Relaxed crystal structures

Cs3Pd4Sn2 (Fmmm), relaxed in r2SCAN+rVV10:
{"group": "Fmmm", "cell": {"a": 4.763, "b": 8.286, "c": 36.862}, "sites": [["Cs", "4a", 0, 0, 0], ["Cs", "8i", 0, 0, 0.3675], ["Sn", "8i", 0, 0, 0.2168], ["Pd", "16m", 0, 0.3341, 0.2161]]}

Cs3Pd4Sn2 (Fmm2), relaxed in r2SCAN+rVV10:
{"group": "Fmm2", "cell": {"a": 4.61, "b": 37.195, "c": 8.149}, "sites": [["Cs", "4a", 0, 0, 0.99], ["Cs", "8c", 0, 0.1328, 0.7477], ["Sn", "8c", 0, 0.2109, 1.0826], ["Pd", "8c", 0, 0.2269, 0.753], ["Pd", "8c", 0, 0.2037, 0.4177]]}

Cs3Pd4Sn2 (P-6), relaxed in r2SCAN+rVV10:
{"group": "P-6", "cell": {"a": 16.412, "c": 4.53}, "sites": [["Cs", "3j", 0.1299, 0.7021, 0], ["Cs", "3k", 0.3772, 0.0321, 0.5], ["Cs", "3j", 0.4786, 0.3155, 0], ["Pd", "3j", 0.0471, 0.934, 0], ["Pd", "3k", 0.1163, 0.0489, 0.5], ["Pd", "3j", 0.2124, 0.9384, 0], ["Pd", "3k", 0.285, 0.2206, 0.5], ["Sn", "3j", 0.2292, 0.1116, 0], ["Sn", "3k", 0.1249, 0.2266, 0.5]]}

Cs3Pd6In2Sn4 (P-3m1), relaxed in r2SCAN+rVV10:
{"group": "P-3m1", "cell": {"a": 5.617, "c": 18.473}, "sites": [["Cs", "1b", 0, 0, 0.5], ["Cs", "2d", "1/3", "2/3", 0.2947], ["In", "2d", "1/3", "2/3", 0.0585], ["Sn", "2c", 0, 0, 0.1839], ["Sn", "2d", "2/3", "1/3", 0.1833], ["Pd", "6i", 0.8346, 0.1654, 0.0659]]}

CsK2Pd4Sn2 (Fmm2), relaxed in r2SCAN+rVV10:
{"group": "Fmm2", "cell": {"a": 4.589, "b": 34.521, "c": 8.072}, "sites": [["Cs", "4a", 0, 0, 0.07], ["K", "8c", 0, 0.1316, 0.7462], ["Sn", "8c", 0, 0.2066, 0.0778], ["Pd", "8c", 0, 0.2256, 0.7478], ["Pd", "8c", 0, 0.1992, 0.4124]]}

Cs3Pd6Tl2Pb2Sn2 (P-3m1), relaxed in r2SCAN+rVV10:
{"group": "P-3m1", "cell": {"a": 5.579, "c": 19.49}, "sites": [["Cs", "1b", 0, 0, 0.5], ["Cs", "2d", "1/3", "2/3", 0.2929], ["Sn", "2d", "1/3", "2/3", 0.0537], ["Pb", "2c", 0, 0, 0.1838], ["Tl", "2d", "2/3", "1/3", 0.1853], ["Pd", "6i", 0.8346, 0.1654, 0.0637]]}

Cs3Pt4Sn2 (Fmm2), relaxed in r2SCAN+rVV10:
{"group": "Fmm2", "cell": {"a": 4.545, "b": 37.815, "c": 8.098}, "sites": [["Cs", "4a", 0, 0, 0.07], ["Cs", "8c", 0, 0.1327, 0.8294], ["Sn", "8c", 0, 0.2082, 0.1589], ["Pt", "8c", 0, 0.2285, 0.8299], ["Pt", "8c", 0, 0.2016, 0.4908]]}

Cs3Pd4PbSn (Cm), relaxed in r2SCAN+rVV10:
{"group": "Cm", "cell": {"a": 8.219, "b": 4.675, "c": 18.884, "beta": 101.08}, "sites": [["Cs", "2a", 0.02, 0, 0], ["Cs", "2a", 0.8877, 0, 0.2658], ["Cs", "2a", 0.6153, 0, 0.7352], ["Pd", "2a", 0.618, 0, 0.4051], ["Sn", "2a", 0.2873, 0, 0.4248], ["Pd", "2a", 0.9702, 0, 0.4509], ["Pd", "2a", 0.5342, 0, 0.5419], ["Pb", "2a", 0.886, 0, 0.5871], ["Pd", "2a", 0.2184, 0, 0.5842]]}

CsRb2Pd4Sn2 (Fmm2), relaxed in r2SCAN+rVV10:
{"group": "Fmm2", "cell": {"a": 4.598, "b": 35.816, "c": 8.113}, "sites": [["Cs", "4a", 0, 0, 0.99], ["Rb", "8c", 0, 0.1319, 0.6754], ["Sn", "8c", 0, 0.2088, 0.0075], ["Pd", "8c", 0, 0.2262, 0.6776], ["Pd", "8c", 0, 0.2015, 0.3423]]}

CsK2Pd4Sn2 (Fmm2), relaxed in PBEsol:
{"group": "Fmm2", "cell": {"a": 4.577, "b": 34.244, "c": 8.085}, "sites": [["Cs", "4a", 0, 0, 0.07], ["K", "8c", 0, 0.1316, 0.7444], ["Sn", "8c", 0, 0.2071, 0.0749], ["Pd", "8c", 0, 0.2253, 0.7461], ["Pd", "8c", 0, 0.1994, 0.4101]]}
